Relaxed structures from a DFT study of interstitial H in amorphous In-Ga oxide (In:Ga = 2:1)

They can include metastable forms and reference structures, such as a clean host or a free molecule. Learned potentials proposed many of the starting structures, and made any amorphous part.

A periodic cell (Ga24HIn48O108, charge +1), relaxed in r2SCAN:
181
Lattice="13.1881 0 0 0 13.1881 0 0 0 13.1881" pbc="T T T"
H 4.007 13.179 0.009
In 8.214 0.979 0.233
In 0.828 11.33 0.241
In 2.279 1.622 0.318
O 12.087 10.535 0.269
O 10.122 12.851 0.314
O 7.497 7.358 0.402
O 10.552 8.196 0.626
O 3.519 3.377 0.839
O 2.373 6.735 0.863
In 11.79 0.929 1.004
Ga 0.551 6.94 1.016
Ga 8.8 8.515 1.009
O 8.14 10.241 0.97
O 2.681 11.846 0.983
O 0.681 0.486 1.124
Ga 4.026 10.623 1.125
In 9.928 4.059 1.165
O 6.334 1.967 1.298
O 11.774 3.038 1.303
Ga 0.134 3.991 1.415
O 7.571 4.774 1.48
O 0.423 8.694 1.512
Ga 11.807 9.3 1.624
O 7.644 12.926 1.848
O 8.973 2.332 1.859
O 5.592 8.419 1.904
O 3.515 0.945 2.084
In 9.385 11.84 2.14
O 12.96 5.713 2.171
In 5.644 0.205 2.436
Ga 7.085 3.25 2.439
In 6.822 6.639 2.418
In 3.587 7.552 2.418
O 5.202 11.301 2.412
O 4.769 5.897 2.513
O 0.515 11.22 2.62
O 1.308 3.523 2.737
O 3.115 9.561 2.741
O 10.065 5.326 2.822
O 8.314 8.237 2.807
O 10.872 10.477 2.817
O 10.899 0.182 2.893
In 6.8 9.979 2.873
In 1.923 12.899 2.93
In 3.343 2.852 3.071
O 11.691 8.107 3.243
O 5.392 3.436 3.432
In 1.035 9.313 3.505
Ga 11.45 6.291 3.555
In 9.674 1.74 3.738
O 1.918 7.292 3.902
O 8.472 10.79 3.91
In 1.264 5.232 3.997
In 12.175 11.933 4.03
O 7.928 3.091 4.15
In 9.87 8.896 4.067
Ga 4.979 5.227 4.282
O 6.95 5.797 4.28
Ga 3.918 10.292 4.277
O 0.415 0.205 4.394
O 5.699 0.65 4.441
O 3.106 11.901 4.461
O 2.678 1.522 4.59
O 3.142 4.482 4.559
In 8.91 5 4.641
O 10.615 3.337 4.729
O 5.618 9.792 4.702
O 12.616 5.606 4.843
O 10.036 6.829 5
O 8.881 0.461 5.161
O 0.064 10.257 5.155
In 6.169 2.532 5.272
O 4.625 6.865 5.307
O 2.764 9.508 5.574
In 4.034 0.205 5.661
Ga 1.179 1.227 5.745
In 9.011 11.587 5.83
O 11.116 11.847 5.917
O 5.403 4.412 6.045
In 2.769 7.441 5.968
O 9.88 9.422 6.093
Ga 11.348 2.959 6.319
O 7.294 8.05 6.432
Ga 6.371 9.592 6.359
In 1.566 11.082 6.437
In 6.215 6.268 6.631
O 12.434 1.464 6.696
O 4.531 2.031 6.691
In 3.347 3.831 6.665
O 8.267 5.413 6.741
O 1.679 5.714 6.7
Ga 8.842 1.214 6.812
O 1.559 2.727 6.839
In 12.776 6.259 6.787
In 11.83 9.918 6.825
O 7.219 11.156 6.806
O 2.096 13.077 6.798
In 9.278 7.488 6.916
O 7.283 2.145 7.066
O 9.875 2.629 7.368
O 13.016 8.247 7.36
O 4.776 12.452 7.442
O 12.124 4.206 7.517
O 9.419 12.95 7.763
O 12.987 11.384 7.908
In 11.597 12.977 7.936
O 10.943 6.662 7.956
O 2.983 7.67 8.033
In 8.309 3.847 8.107
O 5.445 9.615 8.094
In 5.628 1.77 8.43
In 0.201 2.666 8.397
O 2.431 10.639 8.381
Ga 6.175 11.556 8.393
O 3.787 4.571 8.641
Ga 3.629 9.26 8.611
O 5.892 6.522 8.733
O 11.046 9.46 8.808
In 3.143 12.748 8.765
In 2.169 5.889 8.872
Ga 11.315 5.123 9.03
O 8.661 8.224 8.954
O 6.59 0.074 9.25
Ga 12.222 7.991 9.186
O 13.098 6.162 9.277
O 6.644 3.444 9.375
O 12.197 1.284 9.478
O 9.466 4.954 9.468
O 7.754 10.837 9.547
O 3.893 1.428 9.58
In 6.61 8.272 9.569
O 1.409 3.776 9.711
Ga 9.517 10 9.675
O 1.323 12.982 9.677
In 8.619 12.93 9.795
O 8.929 1.898 9.884
In 0.717 10.947 9.869
Ga 9.189 6.739 9.989
O 10.461 11.935 9.974
O 4.558 11.616 10.077
In 5.328 5.069 10.192
O 0.297 8.907 10.241
Ga 2.77 2.66 10.383
O 3.793 8.848 10.399
O 11.822 4.042 10.462
O 10.854 7.211 10.653
In 10.708 2.361 10.943
O 7.625 6.659 10.888
Ga 0.178 0.627 10.957
Ga 7.659 2.801 10.976
O 2.111 6.265 11.063
In 0.284 5.055 11.232
In 5.595 13.006 11.272
O 3.926 3.723 11.363
In 1.964 8.336 11.395
O 6.266 9.179 11.399
Ga 4.052 10.39 11.484
O 1.6 1.748 11.551
O 9.493 9.933 11.56
O 12.984 12.049 11.566
O 2.053 10.473 11.668
O 6.507 1.598 11.769
O 7.815 12.644 11.821
O 6.615 4.139 11.853
In 10.935 11.509 12.009
O 11.998 1.309 12.127
O 4.855 6.176 12.134
In 7.544 10.63 12.12
O 9.08 2.749 12.37
Ga 11.027 6.985 12.472
O 4.077 0.744 12.579
In 7.844 5.546 12.629
O 12.841 6.704 12.591
O 5.223 11.351 12.686
In 3.095 5.168 12.833
O 9.943 5.526 12.847
In 5.21 2.79 12.896
In 5.5 7.963 12.904
O 1.054 4.253 13.017
O 3.792 9.173 13.118

A periodic cell (Ga24HIn48O108, charge +1), relaxed in HSE06:
181
Lattice="13.1881 0 0 0 13.1881 0 0 0 13.1881" pbc="T T T"
H 4.08 13.129 0.007
In 8.276 0.97 0.224
O 12.086 10.52 0.203
In 0.817 11.314 0.24
In 2.329 1.559 0.319
O 10.17 12.861 0.325
O 7.474 7.333 0.423
O 10.51 8.2 0.598
O 3.521 3.347 0.815
O 2.385 6.734 0.901
In 11.825 0.95 1.007
Ga 0.557 6.932 0.992
Ga 8.766 8.498 1.019
O 8.136 10.225 0.961
O 2.674 11.801 0.987
O 0.708 0.488 1.138
In 9.973 4.057 1.187
O 6.354 1.953 1.272
O 11.818 3.054 1.324
Ga 3.93 10.532 1.303
Ga 0.172 4.016 1.43
O 7.549 4.776 1.508
O 0.395 8.681 1.506
Ga 11.779 9.299 1.563
O 9.006 2.344 1.85
O 7.682 12.936 1.826
O 5.564 8.383 1.93
O 3.522 0.926 2.094
In 9.401 11.832 2.115
O 12.977 5.731 2.182
O 5.256 11.299 2.33
In 5.675 0.191 2.415
Ga 7.076 3.237 2.429
In 6.797 6.624 2.44
In 3.576 7.506 2.473
O 4.758 5.875 2.572
O 0.512 11.202 2.614
O 1.348 3.574 2.756
O 10.086 5.302 2.837
O 8.296 8.225 2.815
O 3.106 9.524 2.825
O 10.866 10.46 2.765
O 10.916 0.189 2.877
In 6.79 9.961 2.865
In 1.93 12.882 2.937
In 3.342 2.83 3.084
O 11.676 8.106 3.231
O 5.384 3.399 3.44
In 0.957 9.276 3.486
Ga 11.457 6.289 3.561
In 9.688 1.732 3.724
O 8.469 10.777 3.864
In 1.281 5.244 4.046
O 1.926 7.312 3.96
In 9.871 8.894 4.046
In 12.185 11.931 3.996
O 7.929 3.077 4.129
Ga 4.984 5.187 4.318
O 6.949 5.779 4.291
O 0.426 0.195 4.38
O 5.708 0.625 4.417
Ga 3.891 10.24 4.394
O 3.158 11.885 4.414
O 2.694 1.495 4.598
O 3.141 4.46 4.61
In 8.905 4.979 4.631
O 10.616 3.307 4.743
O 5.616 9.749 4.693
O 12.632 5.643 4.858
O 10.024 6.799 4.985
O 8.874 0.463 5.137
O 0.109 10.234 5.165
In 6.201 2.484 5.262
O 4.616 6.812 5.38
In 4.051 0.168 5.644
Ga 1.188 1.192 5.747
O 2.844 9.517 5.751
In 9.009 11.587 5.763
O 11.083 11.759 5.778
O 5.435 4.356 6.048
In 2.788 7.44 6.038
O 9.845 9.37 6.072
Ga 11.363 2.94 6.327
Ga 6.375 9.541 6.348
O 7.274 7.996 6.47
In 1.521 11.051 6.501
O 12.453 1.456 6.73
O 4.576 1.976 6.684
In 3.398 3.76 6.672
O 8.268 5.368 6.745
O 1.629 5.779 6.734
In 6.222 6.205 6.657
O 7.223 11.125 6.715
Ga 8.868 1.182 6.8
O 1.588 2.713 6.816
In 12.748 6.311 6.798
In 11.76 9.975 6.815
O 2.102 13.034 6.776
In 9.264 7.445 6.883
O 7.309 2.115 7.063
O 9.896 2.59 7.361
O 12.917 8.305 7.359
O 4.75 12.381 7.418
O 12.117 4.225 7.516
O 9.466 12.914 7.726
O 12.918 11.422 7.918
O 10.914 6.693 7.967
In 8.343 3.793 8.11
O 2.952 7.703 8.11
O 5.461 9.618 8.096
In 11.607 13.054 8.145
Ga 6.237 11.575 8.28
In 5.651 1.793 8.441
In 0.244 2.728 8.357
O 2.38 10.644 8.425
O 3.77 4.538 8.62
Ga 3.638 9.314 8.617
O 5.816 6.486 8.735
O 10.948 9.537 8.815
In 3.127 12.776 8.753
In 2.175 5.867 8.864
Ga 11.331 5.145 9.043
O 8.567 8.156 8.984
O 6.596 0.058 9.192
Ga 12.143 8.044 9.161
O 13.051 6.205 9.286
O 6.651 3.461 9.364
O 9.482 4.938 9.428
O 7.796 10.9 9.441
O 12.281 1.438 9.514
O 3.866 1.477 9.512
In 6.504 8.201 9.591
Ga 9.349 9.816 9.641
O 1.289 13.023 9.645
O 1.4 3.819 9.72
O 8.93 1.944 9.846
In 8.653 12.936 9.774
In 0.699 11.005 9.883
Ga 9.127 6.665 10.003
O 4.394 11.693 10.117
O 10.642 12.417 10.063
In 5.361 5.051 10.229
O 0.227 8.97 10.199
Ga 2.784 2.706 10.367
O 3.849 8.909 10.418
O 11.778 4.11 10.527
O 10.75 7.254 10.671
In 10.723 2.352 10.925
O 7.555 6.506 10.867
Ga 0.21 0.694 10.98
Ga 7.659 2.783 10.973
O 2.093 6.298 11.038
In 0.272 5.084 11.237
In 1.935 8.354 11.217
In 5.605 13.004 11.2
O 3.935 3.759 11.355
O 6.446 9.088 11.419
O 9.482 10.11 11.472
Ga 4.007 10.463 11.537
O 1.654 1.78 11.563
O 13.047 12.11 11.606
O 6.432 1.607 11.666
O 2.019 10.424 11.683
O 7.884 12.705 11.787
O 6.612 4.102 11.886
In 10.963 11.59 11.965
O 12.033 1.375 12.15
O 4.844 6.199 12.157
In 7.514 10.704 12.155
O 9.075 2.701 12.346
Ga 10.992 6.965 12.469
O 5.4 11.368 12.531
O 4.092 0.698 12.588
O 12.804 6.712 12.589
In 7.815 5.518 12.672
In 3.103 5.176 12.846
In 5.206 2.757 12.881
O 9.911 5.51 12.876
In 5.505 7.992 12.905
O 1.062 4.34 13.027
O 3.874 9.269 13.143

A periodic cell (Ga24HIn48O108, charge +1), relaxed in r2SCAN:
181
Lattice="13.1881 0 0 0 13.1881 0 0 0 13.1881" pbc="T T T"
In 2.441 0.869 0.167
In 8.324 1.084 0.157
O 7.523 7.401 0.333
O 2.808 11.96 0.345
O 11.88 10.765 0.442
In 0.75 11.2 0.382
O 10.561 8.251 0.537
O 10.056 12.966 0.56
O 2.43 6.971 0.727
Ga 4.46 11.201 0.757
O 3.775 3.642 0.93
Ga 8.803 8.577 0.926
Ga 0.601 7.023 0.965
O 8.206 10.343 0.967
In 11.841 0.935 1.068
In 10.012 4.083 1.079
O 0.68 0.375 1.216
O 11.872 3.056 1.201
O 6.469 1.884 1.278
Ga 0.227 4.025 1.386
O 7.585 4.77 1.406
O 0.37 8.794 1.473
Ga 11.739 9.32 1.618
O 9.057 2.363 1.815
O 5.631 8.448 1.847
O 3.541 0.911 2.032
O 12.923 5.774 2.015
In 9.504 11.778 2.204
In 6.836 6.646 2.333
Ga 7.159 3.255 2.413
In 3.632 7.641 2.382
O 5.224 11.406 2.41
In 5.602 0.305 2.456
O 4.774 5.967 2.539
O 7.767 13.014 2.511
O 0.694 11.28 2.619
O 8.333 8.238 2.722
O 1.331 3.613 2.769
O 10.077 5.28 2.794
O 3.051 9.56 2.8
In 3.37 2.929 2.924
In 6.793 9.98 2.855
O 11.008 0.198 2.975
O 10.955 10.458 2.971
In 1.898 13.059 3.101
O 11.641 8.055 3.167
O 5.466 3.404 3.38
Ga 11.523 6.229 3.392
In 1.048 9.31 3.477
H 7.847 13.165 3.479
In 9.78 1.779 3.705
O 1.917 7.285 3.879
O 8.487 10.711 3.902
O 8.002 3.08 4.136
In 1.345 5.223 4.135
In 9.849 8.802 4.06
In 12.212 11.924 4.063
O 6.989 5.797 4.194
Ga 5.051 5.255 4.269
Ga 3.89 10.309 4.252
O 0.371 0.227 4.501
O 5.729 0.636 4.478
O 2.666 1.506 4.498
O 3.242 4.442 4.532
O 3.137 11.941 4.473
In 8.921 5.014 4.635
O 10.741 3.323 4.701
O 12.602 5.568 4.747
O 5.596 9.796 4.662
O 8.851 0.411 5.023
O 10.014 6.81 5.026
O 0.103 10.272 5.116
In 6.196 2.545 5.241
O 4.646 6.846 5.361
In 4.057 0.203 5.693
O 2.838 9.561 5.66
Ga 1.206 1.25 5.782
In 9.021 11.523 5.81
In 2.779 7.483 5.931
O 11.106 11.844 5.925
O 5.478 4.4 6.007
O 9.853 9.405 6.063
Ga 11.397 2.913 6.318
Ga 6.293 9.56 6.342
O 1.646 5.727 6.536
O 7.231 8.036 6.469
In 1.576 11.078 6.472
In 3.394 3.827 6.614
Ga 8.808 1.192 6.666
O 4.532 2.031 6.653
In 6.172 6.241 6.733
In 12.727 6.209 6.694
In 11.824 9.911 6.741
O 7.176 11.14 6.706
O 12.469 1.429 6.769
O 1.559 2.781 6.782
O 8.235 5.393 6.765
O 2.134 13.09 6.812
In 9.238 7.482 6.909
O 7.255 2.074 7.05
O 9.841 2.595 7.233
O 12.957 8.201 7.213
O 12.145 4.16 7.522
O 4.801 12.485 7.543
O 9.34 12.951 7.665
O 12.992 11.368 7.835
O 10.943 6.635 7.945
O 2.951 7.668 7.994
In 11.561 12.946 7.957
In 8.328 3.786 8.106
O 5.422 9.669 8.153
Ga 6.291 11.57 8.315
In 5.597 1.723 8.408
In 0.275 2.618 8.421
O 2.406 10.634 8.432
O 3.832 4.691 8.475
Ga 3.587 9.225 8.658
O 11.017 9.472 8.691
In 2.162 5.861 8.779
O 5.861 6.598 8.796
In 3.078 12.719 8.809
O 8.697 8.221 8.916
Ga 11.367 5.095 9.031
Ga 12.123 7.944 9.022
O 13.148 6.098 9.195
O 6.6 3.424 9.338
O 6.513 0.026 9.383
O 9.509 4.922 9.444
O 7.823 10.919 9.448
O 12.164 1.316 9.506
O 3.837 1.415 9.511
In 6.69 8.325 9.582
Ga 9.592 10.103 9.637
O 1.226 12.934 9.679
In 8.649 13.023 9.703
O 8.938 2.001 9.797
O 1.511 3.61 9.762
In 0.539 10.915 9.835
O 10.547 11.991 9.803
Ga 9.228 6.723 9.932
O 0.186 8.878 10.005
In 5.282 5.101 10.17
O 11.856 4.055 10.505
O 3.52 8.811 10.454
O 4.11 11.721 10.484
O 10.896 7.209 10.575
Ga 2.838 2.483 10.677
In 10.718 2.382 10.92
Ga 7.662 2.836 10.932
O 7.685 6.68 10.856
Ga 0.081 0.56 10.967
O 2.153 6.159 10.955
In 0.419 4.911 11.171
In 5.358 0.005 11.284
O 3.931 3.861 11.317
In 1.56 8.094 11.305
O 6.399 9.324 11.355
O 9.546 10.058 11.508
Ga 3.464 10.348 11.495
O 12.92 11.974 11.567
O 1.433 1.669 11.679
O 6.712 1.538 11.836
O 6.636 4.17 11.803
O 8.508 12.728 11.78
O 1.635 10.113 11.881
In 10.81 11.778 12.023
O 11.772 1.069 12.123
O 4.921 6.298 12.123
In 7.608 10.853 12.079
O 4.04 1.331 12.186
O 9.142 2.884 12.316
Ga 11.115 7.047 12.393
O 12.983 6.928 12.452
In 7.896 5.574 12.584
O 10.024 5.604 12.82
In 5.557 8.113 12.814
In 5.275 2.876 12.906
In 3.198 5.256 12.865
O 5.884 11.975 12.93
O 1.139 4.44 13.042
O 4.145 9.636 13.064

A periodic cell (Ga24HIn48O108, charge +1), relaxed in HSE06:
181
Lattice="13.1881 0 0 0 13.1881 0 0 0 13.1881" pbc="T T T"
In 8.346 1.092 0.149
In 2.462 0.824 0.163
O 7.515 7.377 0.338
O 2.834 11.933 0.32
O 11.906 10.745 0.441
In 0.755 11.204 0.411
O 10.544 8.265 0.515
O 10.078 12.958 0.554
Ga 4.497 11.192 0.734
O 2.424 6.95 0.752
O 3.81 3.675 0.935
Ga 8.789 8.56 0.93
Ga 0.599 7.042 0.98
O 8.211 10.33 0.96
In 11.859 0.938 1.062
In 10.037 4.072 1.097
O 0.689 0.345 1.201
O 11.896 3.052 1.215
O 6.47 1.881 1.293
Ga 0.237 4.047 1.379
O 7.568 4.768 1.41
O 0.361 8.787 1.551
Ga 11.728 9.312 1.627
O 9.074 2.358 1.807
O 5.63 8.444 1.83
O 3.538 0.924 2.03
O 12.898 5.781 1.992
In 9.505 11.775 2.193
In 6.813 6.638 2.329
Ga 7.142 3.263 2.419
In 3.629 7.649 2.365
O 5.273 11.421 2.371
In 5.606 0.314 2.478
O 7.784 13.018 2.51
O 4.763 5.991 2.578
O 0.726 11.292 2.633
O 8.305 8.236 2.722
O 1.36 3.675 2.756
O 10.076 5.245 2.815
O 3.082 9.563 2.801
In 6.791 9.968 2.849
In 3.374 2.949 2.921
O 11.016 0.202 2.963
O 10.954 10.469 2.968
O 11.549 8.033 3.134
In 1.91 13.07 3.113
O 5.455 3.408 3.395
Ga 11.516 6.216 3.377
In 1.096 9.348 3.504
H 7.868 13.167 3.473
In 9.78 1.774 3.697
O 1.934 7.299 3.883
O 8.479 10.707 3.887
O 7.997 3.081 4.128
In 9.819 8.791 4.055
In 12.209 11.932 4.059
In 1.361 5.248 4.152
O 6.979 5.79 4.18
Ga 5.046 5.265 4.294
Ga 3.901 10.324 4.253
O 3.213 11.979 4.424
O 0.377 0.222 4.5
O 5.727 0.66 4.485
O 2.666 1.511 4.494
O 3.237 4.441 4.561
In 8.894 5.019 4.632
O 10.745 3.286 4.706
O 12.615 5.606 4.738
O 5.598 9.797 4.668
O 8.859 0.414 5.024
O 9.97 6.802 5.035
O 0.091 10.286 5.117
In 6.196 2.558 5.247
O 4.65 6.838 5.405
O 2.783 9.583 5.609
In 4.065 0.21 5.699
Ga 1.219 1.241 5.777
In 9.017 11.524 5.786
In 2.793 7.506 5.918
O 11.09 11.837 5.912
O 5.477 4.398 6.021
O 9.839 9.4 6.043
Ga 11.386 2.9 6.327
Ga 6.303 9.554 6.347
O 1.632 5.779 6.529
O 7.212 8.021 6.488
In 1.539 11.069 6.499
In 3.396 3.814 6.628
Ga 8.804 1.19 6.667
O 4.536 2.03 6.666
In 12.722 6.224 6.689
In 11.794 9.919 6.73
O 7.188 11.132 6.704
O 12.46 1.422 6.78
O 1.565 2.763 6.786
O 8.209 5.377 6.768
In 6.162 6.23 6.768
O 2.141 13.065 6.794
In 9.225 7.475 6.905
O 7.251 2.067 7.049
O 9.824 2.599 7.231
O 12.915 8.216 7.202
O 12.15 4.151 7.514
O 4.809 12.493 7.552
O 9.349 12.963 7.673
O 12.96 11.37 7.84
O 10.946 6.628 7.936
O 2.965 7.711 7.97
In 11.55 12.957 7.96
In 8.322 3.782 8.107
O 5.432 9.676 8.165
Ga 6.306 11.565 8.311
In 5.605 1.7 8.408
In 0.273 2.613 8.408
O 2.401 10.643 8.421
O 3.79 4.715 8.471
Ga 3.595 9.25 8.676
O 10.975 9.467 8.669
In 2.163 5.929 8.753
O 5.854 6.575 8.827
In 3.081 12.711 8.813
O 8.685 8.16 8.895
Ga 11.38 5.093 9.018
Ga 12.098 7.955 9.005
O 13.163 6.097 9.164
O 6.602 3.405 9.341
O 6.516 0.015 9.391
O 9.524 4.907 9.421
O 7.846 10.933 9.44
O 12.173 1.321 9.507
O 3.853 1.398 9.52
In 6.717 8.283 9.594
Ga 9.614 10.167 9.641
O 1.227 12.92 9.675
In 8.652 13.033 9.716
O 8.948 1.994 9.817
O 1.502 3.546 9.775
In 0.517 10.93 9.832
O 10.547 12.003 9.806
Ga 9.243 6.698 9.926
O 0.162 8.901 9.981
In 5.264 5.081 10.184
O 11.861 4.069 10.504
O 3.459 8.837 10.457
O 4.071 11.731 10.508
O 10.905 7.19 10.575
Ga 2.845 2.458 10.685
In 10.727 2.396 10.922
Ga 7.658 2.827 10.939
O 2.125 6.177 10.93
O 7.72 6.653 10.874
Ga 0.082 0.563 10.966
In 0.452 4.873 11.133
In 5.354 0.003 11.28
O 3.92 3.855 11.319
In 1.502 8.099 11.291
O 6.446 9.291 11.351
O 9.56 10.084 11.502
Ga 3.414 10.358 11.52
O 12.901 11.984 11.555
O 1.463 1.622 11.691
O 6.716 1.532 11.85
O 6.634 4.166 11.809
O 8.513 12.728 11.787
O 1.597 10.093 11.923
In 10.821 11.765 12.038
O 11.791 1.108 12.126
O 4.89 6.309 12.106
In 7.622 10.848 12.075
O 4.058 1.33 12.2
O 9.146 2.884 12.312
Ga 11.12 7.044 12.396
O 12.988 6.982 12.47
In 7.915 5.553 12.597
In 5.564 8.104 12.797
In 5.281 2.872 12.915
In 3.192 5.257 12.864
O 10.037 5.597 12.851
O 5.897 11.948 12.878
O 1.136 4.45 13.021
O 4.166 9.63 13.045

A periodic cell (Ga24HIn48O108, charge +1), relaxed in r2SCAN:
181
Lattice="13.1881 0 0 0 13.1881 0 0 0 13.1881" pbc="T T T"
O 2.91 11.912 0.1
In 2.492 0.854 0.176
In 8.321 1.002 0.243
O 7.462 7.444 0.322
O 11.883 10.637 0.381
In 0.693 11.241 0.416
O 10.229 12.935 0.53
O 10.544 8.187 0.589
Ga 4.551 11.221 0.735
O 2.444 6.953 0.76
O 3.719 3.595 0.934
Ga 8.792 8.549 0.941
O 8.195 10.294 0.946
Ga 0.61 7.001 0.985
In 11.883 0.953 1.071
In 9.998 4.082 1.07
O 0.715 0.286 1.175
O 6.381 1.997 1.328
O 11.859 3.064 1.251
Ga 0.223 4.01 1.401
O 7.549 4.837 1.437
O 0.364 8.751 1.523
Ga 11.731 9.288 1.633
O 9.015 2.418 1.843
O 5.597 8.436 1.898
O 7.791 13.027 1.946
O 3.563 0.816 2.044
O 12.971 5.761 2.083
In 9.465 11.849 2.206
Ga 7.13 3.306 2.426
In 6.813 6.658 2.393
O 5.252 11.421 2.396
In 5.806 0.29 2.496
O 4.759 5.947 2.542
In 3.604 7.615 2.459
O 0.708 11.265 2.62
O 8.313 8.239 2.744
O 1.32 3.545 2.77
O 10.079 5.3 2.783
O 3.038 9.545 2.849
In 6.789 9.987 2.845
In 3.371 2.867 2.93
O 10.927 10.478 2.942
O 10.999 0.228 2.996
In 1.93 13.026 3.135
O 11.645 8.069 3.213
O 5.426 3.43 3.424
Ga 11.506 6.239 3.436
In 1.022 9.283 3.5
In 9.696 1.759 3.705
O 1.903 7.268 3.933
O 8.452 10.765 3.884
In 1.315 5.205 4.08
In 9.842 8.837 4.056
In 12.187 11.932 4.057
O 7.953 3.103 4.15
Ga 4.993 5.218 4.271
O 6.973 5.822 4.27
Ga 3.871 10.259 4.315
O 0.384 0.194 4.511
O 5.727 0.627 4.509
O 2.669 1.48 4.514
O 3.191 4.425 4.541
O 3.119 11.893 4.543
In 8.935 4.993 4.635
O 10.653 3.329 4.724
O 5.6 9.787 4.681
O 12.597 5.547 4.776
O 10.005 6.816 5.009
O 8.852 0.446 5.084
O 0.093 10.283 5.117
In 6.183 2.536 5.259
O 4.623 6.844 5.338
In 4.056 0.188 5.713
O 2.833 9.526 5.721
Ga 1.192 1.241 5.793
In 8.989 11.575 5.784
O 11.082 11.837 5.918
O 5.432 4.382 6.022
In 2.777 7.459 6.001
O 9.826 9.41 6.061
Ga 11.369 2.93 6.318
Ga 6.274 9.575 6.367
In 1.573 11.087 6.467
In 3.367 3.817 6.628
O 1.669 5.713 6.617
In 6.209 6.212 6.639
O 7.204 8.058 6.636
Ga 8.82 1.228 6.714
O 12.444 1.441 6.746
O 4.519 2.016 6.672
In 12.759 6.199 6.715
In 11.811 9.912 6.733
O 7.181 11.132 6.74
O 1.54 2.771 6.791
O 8.263 5.392 6.767
O 2.125 13.099 6.84
In 9.263 7.471 6.903
O 7.257 2.109 7.071
O 12.97 8.205 7.198
O 9.853 2.62 7.304
O 12.142 4.168 7.523
O 4.798 12.456 7.558
O 9.338 12.964 7.693
O 12.976 11.388 7.822
O 10.96 6.638 7.942
In 11.546 12.957 7.94
In 8.315 3.807 8.146
O 3.003 7.654 8.077
O 5.407 9.659 8.207
Ga 6.299 11.578 8.34
In 5.6 1.734 8.416
In 0.249 2.625 8.423
O 2.371 10.64 8.433
O 3.81 4.62 8.52
O 5.898 6.465 8.741
Ga 3.542 9.252 8.742
O 11.044 9.465 8.691
In 2.172 5.84 8.82
In 3.08 12.697 8.823
O 8.752 8.23 8.92
Ga 11.355 5.1 9.03
Ga 12.147 7.938 9.016
O 13.147 6.104 9.211
O 6.534 0.038 9.381
O 6.608 3.391 9.384
In 6.718 8.225 9.382
O 12.173 1.286 9.496
O 3.853 1.391 9.534
O 9.498 4.955 9.466
O 7.802 10.912 9.498
Ga 9.6 10.091 9.627
O 1.257 12.895 9.746
In 8.672 13.023 9.726
O 8.95 1.997 9.827
O 1.493 3.603 9.776
In 0.464 10.926 9.824
O 10.547 11.931 9.799
Ga 9.245 6.745 9.98
O 0.216 8.879 9.986
In 5.277 5.036 10.157
O 11.85 4.052 10.488
O 4.139 11.666 10.482
O 10.917 7.219 10.595
O 3.452 8.945 10.556
Ga 2.841 2.484 10.67
In 10.722 2.382 10.948
O 7.676 6.764 10.866
Ga 0.101 0.583 10.986
Ga 7.69 2.797 11.001
O 2.147 6.157 10.988
H 5.548 9.839 11.01
In 0.4 4.91 11.182
O 6.312 9.28 11.24
In 5.359 0.013 11.252
O 3.928 3.848 11.335
In 1.551 8.095 11.329
O 9.524 9.978 11.5
O 12.879 12.005 11.574
O 1.487 1.661 11.693
Ga 3.262 10.521 11.656
O 6.648 4.156 11.819
O 8.623 12.709 11.791
O 6.746 1.489 11.891
O 1.497 10.071 11.999
In 10.807 11.716 12.031
O 11.902 1.224 12.146
O 4.916 6.266 12.131
In 7.683 10.865 12.101
O 4.085 1.318 12.2
O 9.157 2.85 12.36
Ga 11.106 7.034 12.413
O 12.971 6.907 12.482
In 7.843 5.61 12.594
O 9.977 5.605 12.802
O 5.927 11.868 12.789
In 5.274 2.873 12.927
In 3.178 5.23 12.886
In 5.469 8.06 12.887
O 1.114 4.447 13.055
O 4.18 9.65 13.061
